Relaxed point defects in HoWO4Cl (C2/m)

Each is one defect in a periodic cell, named by the atoms that it adds and removes. Nearby atoms may have rearranged, and its site needn't be the most stable one. Unless it was free, the lattice is the bulk crystal's, which may come from another functional.

One O vacancy (Cl8Ho8O31W8, charge +2), loosely relaxed in r2SCAN:
55
Lattice="2.0876 -7.2096 -6.4973 2.0876 7.2096 -6.4973 10.2236 0 0.0331" pbc="T T T"
Ho 6.16 0.002 -12.268
Cl 3.676 -0.005 -11.442
Cl 8.445 -1.6 -11.254
W 10.261 0.002 -11.201
Cl 8.447 1.605 -11.249
O 6.217 0.002 -9.987
O 5.295 -3.524 -9.543
O 10.484 0.001 -9.489
O 5.295 3.524 -9.543
W 11.358 -3.577 -8.317
W 11.356 3.579 -8.318
W 6.409 0 -8.24
O 2.875 -3.522 -8.033
Cl 2.704 -0.002 -7.986
O 2.872 3.527 -8.037
O 8.14 0 -7.819
O 5.376 -5.845 -7.601
Cl 7.657 -3.68 -7.633
Cl 7.655 3.673 -7.629
O 5.382 5.839 -7.614
O 10.593 -4.954 -7.465
O 10.516 -2.224 -7.497
O 5.519 -1.391 -7.516
O 5.516 1.388 -7.512
O 10.518 2.224 -7.496
O 10.587 4.955 -7.466
Ho 4.987 -3.596 -7.374
Ho 4.984 3.595 -7.376
Ho 10.315 0.001 -7.148
Ho 4.208 0.001 -5.786
O 3.71 -4.947 -5.673
Ho 9.405 -3.613 -5.701
Ho 9.404 3.615 -5.701
O 3.718 4.948 -5.676
O 3.994 -2.268 -5.524
O 3.986 2.269 -5.524
O 9.173 -5.869 -5.379
O 8.956 -1.4 -5.392
O 8.956 1.401 -5.393
O 9.172 5.872 -5.378
O 6.412 0 -5.302
O 11.503 -3.436 -5.154
O 11.503 3.446 -5.155
Cl 1.602 -0.002 -4.922
W 2.992 -3.573 -4.787
W 2.992 3.578 -4.788
W 8.069 0.001 -4.693
O 8.918 -3.61 -3.556
O 8.922 3.609 -3.555
O 4.392 0.009 -3.492
O 8.022 0.002 -2.927
W 4.266 0.001 -1.734
Cl 0.535 -0.003 -1.546
O 5.845 0 -0.878
Ho 8.202 0 -0.659

One O vacancy (Cl8Ho8O31W8, charge +1, atomic moments summing to 0.9 μB), loosely relaxed in r2SCAN:
55
Lattice="2.0876 -7.2096 -6.4973 2.0876 7.2096 -6.4973 10.2236 0 0.0331" pbc="T T T"
Ho 6.199 0.002 -12.247
Cl 3.733 -0.001 -11.375
Cl 8.464 -1.694 -11.291
Cl 8.467 1.699 -11.291
W 10.206 0.002 -11.129
O 6.286 0.004 -9.97
O 5.29 -3.528 -9.544
O 5.289 3.525 -9.544
O 10.433 0.001 -9.414
W 11.372 -3.553 -8.318
W 11.372 3.553 -8.317
W 6.414 0.001 -8.219
O 2.896 -3.506 -8.037
Cl 2.7 -0.002 -7.974
O 2.895 3.508 -8.034
O 8.128 0 -7.756
Cl 7.665 -3.611 -7.682
Cl 7.664 3.613 -7.68
O 5.372 -5.831 -7.618
O 5.374 5.831 -7.622
O 10.618 -4.946 -7.498
O 10.53 -2.217 -7.476
O 5.503 -1.389 -7.517
O 5.503 1.389 -7.514
O 10.531 2.217 -7.474
O 10.615 4.946 -7.5
Ho 4.997 -3.605 -7.363
Ho 4.997 3.606 -7.363
Ho 10.301 0 -7.121
Ho 4.21 0.001 -5.793
O 3.7 -4.95 -5.678
Ho 9.381 -3.723 -5.707
Ho 9.382 3.723 -5.706
O 3.703 4.952 -5.676
O 9.202 -5.895 -5.482
O 3.975 -2.271 -5.529
O 3.974 2.273 -5.531
O 9.201 5.895 -5.48
O 8.951 -1.413 -5.367
O 8.95 1.413 -5.367
O 6.402 -0.001 -5.286
O 11.487 -3.452 -5.143
O 11.488 3.456 -5.143
Cl 1.602 0 -4.906
W 2.978 -3.58 -4.789
W 2.979 3.582 -4.789
W 8.071 0 -4.677
O 8.93 -3.658 -3.553
O 8.928 3.655 -3.553
O 4.336 0.005 -3.534
O 8.039 0.001 -2.914
W 4.235 0.002 -1.773
Cl 0.54 -0.003 -1.495
O 5.828 0 -0.999
Ho 8.168 0 -0.568

One Ho vacancy (Cl8Ho7O32W8, charge -3), loosely relaxed in r2SCAN:
55
Lattice="2.0876 -7.2096 -6.4973 2.0876 7.2096 -6.4973 10.2236 0 0.0331" pbc="T T T"
O 8.519 0.003 -11.741
Cl 13.571 0 -11.371
W 10.163 0.002 -11.24
O 6.298 -0.005 -9.735
O 5.111 -3.466 -9.486
O 10.213 0.003 -9.453
O 5.11 3.46 -9.485
W 11.459 -3.604 -8.218
W 11.459 3.609 -8.217
Cl 7.803 -3.423 -8.006
Cl 2.672 0 -8.014
W 6.358 -0.002 -8.03
Cl 7.803 3.422 -8.006
O 2.94 -3.59 -7.798
O 2.94 3.594 -7.798
O 5.622 -5.719 -7.675
O 5.626 5.715 -7.675
O 10.515 -4.97 -7.531
O 10.601 -2.203 -7.499
O 8.093 -0.002 -7.51
O 10.602 2.207 -7.501
O 10.514 4.973 -7.528
O 5.384 -1.399 -7.392
O 5.386 1.395 -7.394
Ho 5.121 -3.658 -7.201
Ho 10.285 0.002 -7.225
Ho 5.121 3.653 -7.201
Ho 9.248 -3.622 -5.754
Ho 9.249 3.624 -5.754
Ho 4.121 -0.001 -5.724
O 3.877 -4.876 -5.558
O 3.877 4.875 -5.556
O 8.867 -5.77 -5.516
O 8.864 5.771 -5.513
O 3.728 -2.175 -5.391
O 9.013 -1.406 -5.405
O 9.015 1.406 -5.408
O 3.73 2.174 -5.396
O 11.428 -3.662 -5.275
O 6.356 0 -5.318
O 11.429 3.661 -5.275
Cl 6.62 -3.481 -4.942
Cl 11.716 0 -4.93
Cl 6.621 3.476 -4.941
W 2.915 -3.646 -4.754
W 8.062 0.002 -4.807
W 2.917 3.643 -4.756
O 9.256 -3.627 -3.474
O 4.255 0.001 -3.497
O 9.257 3.634 -3.475
O 8.061 0.003 -3.063
W 4.329 -0.001 -1.727
Cl 10.685 -0.001 -1.61
O 6.051 0.001 -1.274
Ho 8.253 0.002 -0.702

One Ho vacancy (Cl8Ho7O32W8, charge -2, atomic moments summing to 0.8 μB), loosely relaxed in r2SCAN:
55
Lattice="2.0876 -7.2096 -6.4973 2.0876 7.2096 -6.4973 10.2236 0 0.0331" pbc="T T T"
Cl 3.795 -0.001 -11.774
O 8.521 0.002 -11.847
W 10.132 0.001 -11.245
O 6.328 -0.002 -9.749
O 5.11 -3.457 -9.489
O 10.143 0.001 -9.463
O 5.11 3.451 -9.489
W 11.445 -3.591 -8.212
W 11.445 3.595 -8.212
Cl 2.658 0.003 -8.078
Cl 7.799 -3.489 -7.996
W 6.368 -0.001 -8.042
Cl 7.799 3.495 -7.996
O 2.927 -3.593 -7.803
O 2.927 3.597 -7.802
O 5.509 -5.725 -7.725
O 5.507 5.724 -7.726
O 10.535 -4.995 -7.558
O 10.535 4.998 -7.557
O 10.574 -2.206 -7.468
O 8.085 0 -7.473
O 10.574 2.209 -7.469
O 5.4 -1.388 -7.385
O 5.401 1.387 -7.386
Ho 5.116 -3.645 -7.204
Ho 10.27 0.002 -7.217
Ho 5.117 3.644 -7.204
Ho 9.245 -3.625 -5.742
Ho 4.127 -0.001 -5.732
Ho 9.245 3.625 -5.742
O 3.881 -4.865 -5.555
O 3.884 4.862 -5.552
O 8.983 -5.832 -5.478
O 8.98 5.831 -5.477
O 3.724 -2.166 -5.407
O 8.992 -1.412 -5.388
O 8.996 1.411 -5.391
O 3.721 2.164 -5.411
O 11.425 -3.691 -5.27
O 11.426 3.692 -5.27
O 6.352 0 -5.224
Cl 6.63 -3.565 -4.94
Cl 11.69 -0.003 -4.893
Cl 6.63 3.554 -4.94
W 2.917 -3.636 -4.757
W 8.069 0.001 -4.775
W 2.917 3.634 -4.757
O 9.251 -3.66 -3.469
O 4.194 0.001 -3.513
O 9.25 3.664 -3.469
O 8.173 0.002 -3.019
W 4.238 0 -1.748
Cl 0.528 0.001 -1.264
O 5.966 -0.001 -1.286
Ho 8.073 0.002 -0.754

One interstitial O atom (Cl8Ho8O33W8, charge -2), loosely relaxed in r2SCAN:
57
Lattice="2.0876 -7.2096 -6.4973 2.0876 7.2096 -6.4973 10.2236 0 0.0331" pbc="T T T"
Ho 6.147 -0.311 -12.144
O 8.438 0.06 -11.769
Cl 13.783 -0.066 -11.338
W 10.143 0.034 -11.254
O 6.336 -0.262 -9.972
O 5.104 3.679 -9.572
O 5.124 -3.211 -9.499
O 10.227 0.006 -9.496
W 11.459 -3.609 -8.19
W 6.402 -0.005 -8.228
W 11.433 3.632 -8.24
Cl 7.83 -3.479 -8.028
O 2.927 3.615 -7.953
Cl 7.823 3.867 -7.996
O 5.639 1.534 -7.855
Cl 2.658 0.113 -7.841
O 5.609 -5.699 -7.718
O 2.936 -3.673 -7.736
O 8.113 0.048 -7.715
O 10.518 -4.998 -7.554
O 10.572 -2.203 -7.497
O 10.537 2.234 -7.519
O 10.615 5.042 -7.482
O 5.499 -1.301 -7.394
Ho 5.153 -3.494 -7.306
O 5.391 5.913 -7.335
Ho 10.245 0.022 -7.186
Ho 5.1 3.642 -7.2
O 4.119 2.31 -5.812
Ho 9.222 -3.56 -5.732
Ho 9.291 3.622 -5.729
O 3.816 -2.29 -5.559
O 8.634 -1.403 -5.457
O 3.803 4.758 -5.547
O 9.002 -5.78 -5.382
O 3.804 -5.113 -5.429
Ho 3.834 0.205 -5.358
O 8.984 1.375 -5.444
O 8.985 5.847 -5.404
O 11.428 -3.761 -5.304
O 11.464 3.588 -5.3
O 6.236 0.25 -5.224
Cl 6.575 -3.756 -5.001
Cl 11.439 -0.667 -4.878
Cl 6.723 3.665 -4.922
W 2.925 -3.673 -4.823
W 7.928 0.077 -4.74
W 2.882 3.295 -4.644
O 2.685 1.583 -4.067
O 9.162 -3.534 -3.494
O 9.326 3.626 -3.447
O 4.407 -0.366 -3.289
O 8.048 0.036 -2.979
W 4.344 -0.018 -1.573
Cl 0.587 0.067 -1.483
O 6.034 0.041 -0.998
Ho 8.232 0.015 -0.664

One interstitial O atom (Cl8Ho8O33W8, charge -1, atomic moments summing to 0.8 μB), loosely relaxed in r2SCAN:
57
Lattice="2.0876 -7.2096 -6.4973 2.0876 7.2096 -6.4973 10.2236 0 0.0331" pbc="T T T"
Ho 6.15 -0.256 -12.16
O 8.418 0.092 -11.778
Cl 13.783 -0.066 -11.337
W 10.12 0.06 -11.256
O 6.322 -0.319 -9.978
O 5.158 -3.44 -9.53
O 10.194 0.05 -9.497
O 5.118 3.66 -9.546
W 11.469 -3.572 -8.183
W 6.375 -0.05 -8.235
W 11.428 3.648 -8.239
Cl 7.821 -3.428 -8.026
Cl 7.808 3.851 -8.003
O 5.613 1.49 -7.855
O 2.921 3.589 -7.92
Cl 2.645 0.096 -7.828
O 5.604 -5.736 -7.723
O 2.948 -3.646 -7.734
O 8.076 0.01 -7.703
O 10.534 -4.955 -7.518
O 10.6 -2.168 -7.459
O 10.523 2.25 -7.545
O 5.427 -1.323 -7.392
O 10.614 5.045 -7.437
Ho 5.162 -3.544 -7.289
O 5.385 5.886 -7.33
Ho 10.216 0.051 -7.223
Ho 5.122 3.617 -7.219
O 4.17 2.279 -5.756
Ho 9.22 -3.556 -5.738
Ho 9.252 3.661 -5.734
O 3.801 -2.289 -5.523
Ho 3.991 0.095 -5.456
O 8.968 1.417 -5.457
O 3.73 4.751 -5.546
O 8.995 -5.769 -5.396
O 3.79 -5.121 -5.436
O 8.778 -1.36 -5.439
O 8.956 5.864 -5.382
O 11.45 3.508 -5.282
O 11.425 -3.663 -5.247
O 6.285 0.192 -5.248
Cl 6.575 -3.703 -5.002
Cl 6.693 3.694 -4.931
W 2.925 -3.679 -4.795
Cl 11.472 -0.361 -4.785
W 7.979 0.086 -4.738
W 2.896 3.288 -4.731
O 2.628 1.401 -4.185
O 9.161 -3.492 -3.491
O 9.31 3.661 -3.44
O 4.411 -0.373 -3.312
O 8.078 0.069 -2.978
W 4.343 -0.053 -1.589
Cl 0.585 0.07 -1.474
O 6.028 0.022 -1.008
Ho 8.23 0.04 -0.659

One interstitial Cl atom (Cl9Ho8O32W8, charge +1), loosely relaxed in r2SCAN:
57
Lattice="2.0876 -7.2096 -6.4973 2.0876 7.2096 -6.4973 10.2236 0 0.0331" pbc="T T T"
Ho 6.392 -0.001 -12.257
Cl 13.988 0.005 -11.789
O 8.529 0.002 -11.688
W 10.21 0 -11.15
O 6.197 -0.001 -10.021
Cl 3.118 -0.002 -9.696
O 5.114 -3.578 -9.47
O 5.114 3.575 -9.47
O 10.255 -0.004 -9.385
W 6.25 0 -8.255
W 11.452 -3.596 -8.176
W 11.454 3.596 -8.176
Cl 7.769 -3.604 -7.984
Cl 7.77 3.604 -7.984
O 2.932 -3.557 -7.713
O 7.934 0.003 -7.732
O 2.933 3.556 -7.712
Cl 2.481 -0.009 -7.586
O 10.567 -4.993 -7.465
O 10.549 -2.212 -7.462
O 5.366 -1.367 -7.497
O 5.362 1.366 -7.498
O 10.554 2.208 -7.467
O 10.567 4.988 -7.459
O 5.488 -5.83 -7.434
O 5.49 5.829 -7.431
Ho 5.145 -3.597 -7.191
Ho 10.068 -0.001 -7.151
Ho 5.146 3.595 -7.192
Ho 9.235 -3.616 -5.713
Ho 9.236 3.618 -5.713
Ho 4.189 -0.001 -5.589
O 3.828 -4.994 -5.462
O 8.888 -1.378 -5.483
O 8.895 1.379 -5.481
O 3.827 4.992 -5.461
O 9.02 -5.838 -5.384
O 3.818 -2.214 -5.42
O 3.817 2.212 -5.419
O 9.02 5.841 -5.39
O 11.448 -3.637 -5.191
O 6.321 0.005 -5.151
O 11.448 3.634 -5.19
Cl 6.611 -3.612 -4.922
Cl 11.666 -0.005 -4.87
Cl 6.612 3.611 -4.923
W 2.928 -3.615 -4.729
W 8.032 0.002 -4.723
W 2.928 3.613 -4.729
O 9.268 -3.598 -3.434
O 4.124 -0.003 -3.417
O 9.266 3.606 -3.434
O 8.203 -0.002 -2.978
W 4.277 0 -1.672
Cl 0.631 -0.003 -1.534
O 5.985 0.002 -1.225
Ho 8.123 -0.002 -0.808

One interstitial Ho atom (Cl8Ho9O32W8, charge +3), loosely relaxed in r2SCAN:
57
Lattice="2.0876 -7.2096 -6.4973 2.0876 7.2096 -6.4973 10.2236 0 0.0331" pbc="T T T"
Ho 6.267 0.038 -12.2
O 8.437 0.037 -11.768
Cl 13.847 -0.067 -11.482
W 10.116 -0.005 -11.21
O 6.36 -0.02 -9.972
O 4.85 3.68 -9.559
O 10.192 -0.012 -9.459
W 6.423 -0.004 -8.221
W 11.511 3.653 -8.176
Cl 7.777 3.62 -8.145
Cl 7.707 -3.599 -8.027
W 11.392 -3.595 -7.954
Cl 2.678 -0.074 -7.967
O 2.977 -3.911 -7.843
O 5.355 -5.814 -7.566
O 8.094 0.093 -7.621
O 5.483 1.378 -7.581
O 10.556 2.267 -7.589
O 10.455 -2.146 -7.546
O 5.509 -1.385 -7.491
O 10.528 4.985 -7.488
O 5.452 5.84 -7.537
O 10.4 -4.965 -7.42
O 2.895 3.706 -7.382
Ho 5.251 3.601 -7.316
Ho 10.274 0.059 -7.242
Ho 5.225 -3.587 -7.148
Ho 9.135 3.649 -5.886
Ho 4.266 -0.025 -5.777
Ho 9.12 -3.592 -5.679
O 11.491 -3.525 -5.603
O 3.968 2.225 -5.587
O 3.854 -2.249 -5.52
O 8.936 -5.823 -5.387
O 3.823 -4.964 -5.41
O 8.945 -1.353 -5.383
O 3.916 5.039 -5.367
O 8.939 5.822 -5.444
O 9.163 1.432 -5.289
O 6.405 0.109 -5.237
O 11.376 3.327 -5.195
W 2.97 3.582 -5.03
Cl 6.675 3.575 -4.991
Cl 6.597 -3.61 -4.877
Cl 11.796 -0.046 -4.866
W 2.876 -3.577 -4.815
W 8.091 0.066 -4.705
O 4.173 0.019 -3.496
O 9.537 -3.52 -3.431
Ho 11.166 2.035 -3.295
O 2.86 3.246 -3.258
O 9.349 3.352 -3.242
O 8.166 0.043 -2.95
W 4.255 0.026 -1.737
Cl 0.555 0.001 -1.601
O 5.942 0.042 -1.208
Ho 8.083 -0.005 -0.665

One interstitial Ho atom (Cl8Ho9O32W8, charge +2, atomic moments summing to 0.9 μB), loosely relaxed in r2SCAN:
57
Lattice="2.0876 -7.2096 -6.4973 2.0876 7.2096 -6.4973 10.2236 0 0.0331" pbc="T T T"
Ho 6.256 0.041 -12.219
O 8.428 0.019 -11.77
Cl 13.835 0.013 -11.472
W 10.105 0.003 -11.205
O 6.357 -0.003 -9.988
O 4.906 3.67 -9.568
O 10.179 0.019 -9.454
W 6.417 -0.005 -8.238
W 11.519 3.641 -8.154
Cl 7.818 3.627 -8.071
Cl 7.742 -3.583 -8.033
W 11.362 -3.606 -7.979
Cl 2.673 -0.023 -7.98
O 2.982 -3.888 -7.853
O 5.379 -5.832 -7.571
O 10.483 -2.116 -7.557
O 8.089 0.054 -7.644
O 5.502 1.388 -7.597
O 10.577 2.253 -7.554
O 5.482 -1.377 -7.523
O 5.449 5.829 -7.543
O 10.411 -5.004 -7.421
O 2.93 3.676 -7.431
O 10.571 4.987 -7.443
Ho 5.194 -3.585 -7.266
Ho 5.256 3.593 -7.31
Ho 10.266 0.059 -7.228
Ho 4.24 -0.037 -5.79
Ho 9.125 -3.598 -5.679
Ho 9.187 3.647 -5.746
O 11.462 -3.546 -5.556
O 3.975 2.187 -5.578
O 3.816 -2.241 -5.545
O 8.906 -5.811 -5.386
O 3.814 -4.973 -5.438
O 8.943 -1.369 -5.392
O 3.879 5.086 -5.38
O 8.953 5.838 -5.418
O 6.383 0.071 -5.255
O 9.097 1.399 -5.335
O 11.388 3.338 -5.147
W 3.019 3.576 -4.999
Cl 6.65 3.606 -4.971
Cl 6.568 -3.593 -4.932
Cl 11.779 -0.023 -4.858
W 2.872 -3.587 -4.832
W 8.067 0.035 -4.713
O 4.179 -0.009 -3.499
O 9.486 -3.526 -3.416
Ho 11.219 2.103 -3.253
O 9.349 3.355 -3.311
O 2.91 3.285 -3.169
O 8.143 0.013 -2.957
W 4.264 0.004 -1.741
Cl 0.553 0.001 -1.605
O 5.949 0.016 -1.205
Ho 8.094 -0.018 -0.664

One interstitial W atom (Cl8Ho8O32W9, charge +6), loosely relaxed in r2SCAN:
57
Lattice="2.0876 -7.2096 -6.4973 2.0876 7.2096 -6.4973 10.2236 0 0.0331" pbc="T T T"
Ho 6.444 0.049 -12.165
Cl 3.854 -0.969 -11.921
O 8.524 -0.002 -11.584
W 10.244 -0.033 -11.186
O 6.02 0.032 -10.03
O 4.754 3.611 -9.479
O 10.464 0.028 -9.445
W 6.24 -0.03 -8.289
W 11.472 3.671 -8.253
Cl 7.713 3.51 -8.233
O 3.199 -3.819 -8.003
Cl 7.679 -3.764 -8.022
O 7.961 -0.004 -7.896
W 11.449 -3.387 -7.741
O 10.111 -2.261 -7.711
O 10.398 4.976 -7.712
O 10.621 2.262 -7.581
O 5.423 -1.439 -7.527
Cl 12.631 -0.95 -7.525
O 5.33 1.314 -7.483
O 5.396 5.873 -7.541
O 5.482 -5.822 -7.386
O 10.573 -4.857 -7.357
Ho 10.039 0.05 -7.313
Ho 5.334 3.591 -7.275
O 2.763 3.919 -7.257
Ho 5.351 -3.598 -6.965
Ho 9.05 3.608 -6.006
Ho 9.065 -3.624 -5.692
O 11.64 -3.29 -5.713
Ho 4.298 0.028 -5.683
O 8.923 1.382 -5.593
O 3.81 2.343 -5.611
O 9.073 -5.899 -5.486
O 3.787 -4.945 -5.388
O 9.012 -1.341 -5.436
O 8.975 5.766 -5.447
O 4.004 -2.231 -5.254
O 4.295 4.941 -5.269
O 6.386 -0.086 -5.206
W 2.951 3.823 -5.224
O 11.202 3.378 -4.961
Cl 6.722 3.433 -4.947
Cl 6.688 -3.699 -4.737
W 2.933 -3.539 -4.716
W 8.081 0.033 -4.733
Cl 11.649 0.622 -4.627
O 9.65 -3.597 -3.49
O 4.089 0.152 -3.495
O 2.764 3.283 -3.354
W 1.046 2.546 -3.248
O 9.55 3.273 -3.113
O 8.237 0.148 -2.98
Cl 0.65 0.636 -1.785
W 4.242 0.038 -1.742
O 5.937 -0.079 -1.265
Ho 8.027 0.028 -0.791

One interstitial W atom (Cl8Ho8O32W9, charge +5, atomic moments summing to 1 μB), loosely relaxed in r2SCAN:
57
Lattice="2.0876 -7.2096 -6.4973 2.0876 7.2096 -6.4973 10.2236 0 0.0331" pbc="T T T"
Ho 6.417 0.035 -12.186
Cl 3.822 -0.906 -11.892
O 8.508 0.012 -11.6
W 10.227 -0.018 -11.186
O 6.052 0.043 -10.031
O 4.766 3.609 -9.492
O 10.43 0.038 -9.443
W 6.258 -0.014 -8.288
Cl 7.7 3.523 -8.191
W 11.471 3.665 -8.236
O 3.181 -3.799 -7.968
Cl 7.7 -3.78 -8.031
O 7.977 0.009 -7.879
W 11.473 -3.429 -7.812
O 10.158 -2.262 -7.657
O 10.401 4.976 -7.686
Cl 2.44 -0.884 -7.591
O 10.619 2.25 -7.568
O 5.452 -1.436 -7.548
O 5.328 1.317 -7.483
O 5.407 5.867 -7.55
O 5.479 -5.829 -7.403
O 10.59 -4.883 -7.371
Ho 10.067 0.035 -7.29
Ho 5.28 3.597 -7.26
O 2.771 3.894 -7.278
Ho 5.334 -3.6 -7.02
Ho 9.068 3.605 -5.952
Ho 9.119 -3.617 -5.709
O 11.632 -3.315 -5.693
Ho 4.274 0.023 -5.694
O 8.927 1.376 -5.575
O 3.796 2.321 -5.594
O 9.076 -5.896 -5.484
O 3.788 -4.957 -5.402
O 9.002 -1.345 -5.424
O 8.946 5.768 -5.424
O 4.001 -2.231 -5.282
O 4.247 4.943 -5.32
O 6.376 -0.083 -5.223
W 2.926 3.783 -5.154
O 11.219 3.4 -4.997
Cl 6.701 3.42 -4.94
Cl 6.701 -3.685 -4.78
W 2.933 -3.545 -4.734
W 8.068 0.028 -4.733
Cl 11.673 0.576 -4.643
O 9.637 -3.6 -3.478
O 4.116 0.139 -3.494
O 2.778 3.383 -3.297
W 1.046 2.489 -3.249
O 9.534 3.372 -3.169
O 8.211 0.138 -2.978
Cl 0.633 0.587 -1.778
W 4.254 0.031 -1.74
O 5.947 -0.077 -1.247
Ho 8.05 0.022 -0.778

O in place of one Cl atom (Cl7Ho8O33W8, charge -1), relaxed in r2SCAN:
56
Lattice="2.0876 -7.2096 -6.4973 2.0876 7.2096 -6.4973 10.2236 0 0.0331" pbc="T T T"
Ho 6.255 -0.002 -12.218
O 8.459 -0.001 -11.681
Cl 13.8 -0.004 -11.395
W 10.18 0.001 -11.243
O 6.296 -0.003 -9.965
O 5.119 -3.631 -9.515
O 10.385 0.002 -9.499
O 5.118 3.623 -9.515
W 11.478 -3.62 -8.237
W 6.38 -0.002 -8.199
W 11.477 3.62 -8.237
Cl 7.784 -3.616 -8.043
Cl 7.783 3.612 -8.043
O 2.959 -3.63 -7.78
O 2.957 3.63 -7.781
O 8.075 -0.001 -7.719
O 5.431 -1.401 -7.56
O 5.429 1.396 -7.56
O 5.466 -5.828 -7.5
O 10.579 -5.007 -7.539
O 10.588 -2.253 -7.496
O 10.589 2.25 -7.497
O 10.575 5.004 -7.533
O 5.464 5.822 -7.499
O 2.488 -0.005 -7.44
Ho 5.157 -3.597 -7.241
Ho 10.692 -0.002 -7.185
Ho 5.156 3.592 -7.24
Ho 3.891 -0.002 -5.949
Ho 9.233 -3.583 -5.774
Ho 9.232 3.583 -5.774
O 8.955 -5.821 -5.5
O 3.815 -5.004 -5.476
O 3.8 -2.246 -5.508
O 3.8 2.241 -5.512
O 3.816 4.998 -5.475
O 8.953 5.819 -5.495
O 8.927 -1.42 -5.446
O 8.926 1.42 -5.444
O 6.34 -0.001 -5.35
O 11.435 -3.632 -5.239
O 11.435 3.63 -5.239
Cl 6.603 -3.642 -4.972
Cl 6.603 3.637 -4.972
W 2.915 -3.617 -4.773
W 8.024 -0.001 -4.811
W 2.915 3.612 -4.774
Cl 11.653 0.004 -4.664
O 9.271 -3.631 -3.494
O 4.17 -0.003 -3.489
O 9.273 3.634 -3.495
O 8.085 -0.002 -3.039
W 4.266 -0.003 -1.745
Cl 0.58 -0.004 -1.471
O 5.97 -0.004 -1.24
Ho 8.167 0 -0.759

O in place of one Ho atom (Cl8Ho7O33W8, charge +1), loosely relaxed in r2SCAN:
56
Lattice="2.0876 -7.2096 -6.4973 2.0876 7.2096 -6.4973 10.2236 0 0.0331" pbc="T T T"
O 7.469 -0.265 -12.493
Cl 4.029 -0.023 -11.915
O 8.218 -0.653 -11.55
W 10.175 0.221 -11.286
O 6.248 0.081 -9.849
O 10.245 0.022 -9.569
O 5.14 -3.299 -9.532
O 5.229 3.482 -9.516
W 11.385 -3.533 -8.25
W 11.4 3.66 -8.221
Cl 2.649 0.015 -8.066
W 6.407 0.05 -8.142
Cl 7.814 3.872 -8.028
O 2.878 -3.53 -7.881
O 2.9 3.565 -7.916
Cl 7.71 -3.573 -7.72
O 8.152 0.055 -7.696
O 5.375 5.836 -7.722
O 10.575 -4.992 -7.573
O 10.509 2.274 -7.505
O 10.622 5.106 -7.469
O 10.506 -2.189 -7.433
O 5.476 -1.341 -7.437
O 5.459 1.42 -7.413
Ho 5.023 -3.541 -7.343
Ho 5.088 3.601 -7.26
Ho 10.295 0.05 -7.169
Ho 4.174 0.006 -5.772
Ho 9.383 -3.596 -5.659
Ho 9.208 3.655 -5.74
O 3.79 4.817 -5.676
O 3.875 -4.875 -5.621
O 3.946 -2.205 -5.459
O 8.856 5.949 -5.462
O 8.878 -1.408 -5.37
O 9.012 1.407 -5.413
O 3.705 2.124 -5.374
O 9.416 -5.886 -5.297
O 6.391 0.056 -5.269
O 11.511 -3.625 -5.247
O 11.386 3.661 -5.243
Cl 6.565 3.591 -4.985
Cl 6.704 -4.997 -4.817
W 3.012 -3.6 -4.778
Cl 11.741 -0.141 -4.831
W 2.888 3.613 -4.777
W 8.06 0.043 -4.727
O 9.098 -3.511 -3.475
O 9.141 3.752 -3.498
O 4.493 -0.078 -3.442
O 8.08 0.047 -2.948
W 4.185 0.129 -1.734
O 3.149 1.536 -1.574
Cl 0.59 0.042 -0.756
Ho 7.931 0.045 -0.786
O 5.726 0.315 -0.766

O in place of one Ho atom (Cl8Ho7O33W8, charge -1), loosely relaxed in r2SCAN:
56
Lattice="2.0876 -7.2096 -6.4973 2.0876 7.2096 -6.4973 10.2236 0 0.0331" pbc="T T T"
O 5.168 -0.004 -12.332
O 8.512 0 -12.01
Cl 3.74 0.008 -11.426
W 10.091 -0.004 -11.304
O 6.215 -0.007 -9.834
O 5.161 -3.423 -9.486
O 10.058 -0.006 -9.53
O 5.154 3.412 -9.481
W 11.48 -3.6 -8.205
W 11.479 3.595 -8.205
Cl 2.645 0.002 -8.121
W 6.356 -0.007 -8.12
Cl 7.841 -3.606 -7.993
Cl 7.844 3.61 -7.992
O 5.434 -5.743 -7.766
O 2.965 -3.568 -7.814
O 2.963 3.568 -7.812
O 5.437 5.733 -7.772
O 8.078 -0.01 -7.621
O 10.653 -5.053 -7.533
O 10.58 -2.228 -7.465
O 10.578 2.225 -7.461
O 10.653 5.049 -7.537
O 5.448 -1.381 -7.363
O 5.456 1.375 -7.363
Ho 10.247 -0.003 -7.264
Ho 5.168 -3.644 -7.211
Ho 5.167 3.635 -7.208
Ho 9.268 -3.613 -5.73
Ho 4.174 0.001 -5.738
Ho 9.268 3.609 -5.731
O 3.917 -4.804 -5.572
O 3.914 4.811 -5.571
O 9.004 -5.854 -5.498
O 9.007 5.852 -5.503
O 3.728 -2.118 -5.364
O 8.97 -1.401 -5.443
O 8.957 1.4 -5.442
O 3.743 2.129 -5.386
O 11.452 -3.703 -5.251
O 11.454 3.705 -5.251
O 6.398 -0.007 -5.053
Cl 6.656 -3.585 -4.939
Cl 11.67 0.009 -4.929
Cl 6.658 3.606 -4.94
W 2.942 -3.604 -4.739
W 8.127 -0.004 -4.705
W 2.945 3.604 -4.745
O 9.272 -3.639 -3.462
O 4.149 0.006 -3.512
O 9.273 3.63 -3.463
O 8.418 -0.004 -2.95
W 4.208 -0.002 -1.76
O 5.97 -0.001 -1.367
Cl 0.666 -0.005 -0.996
Ho 7.977 -0.003 -0.777
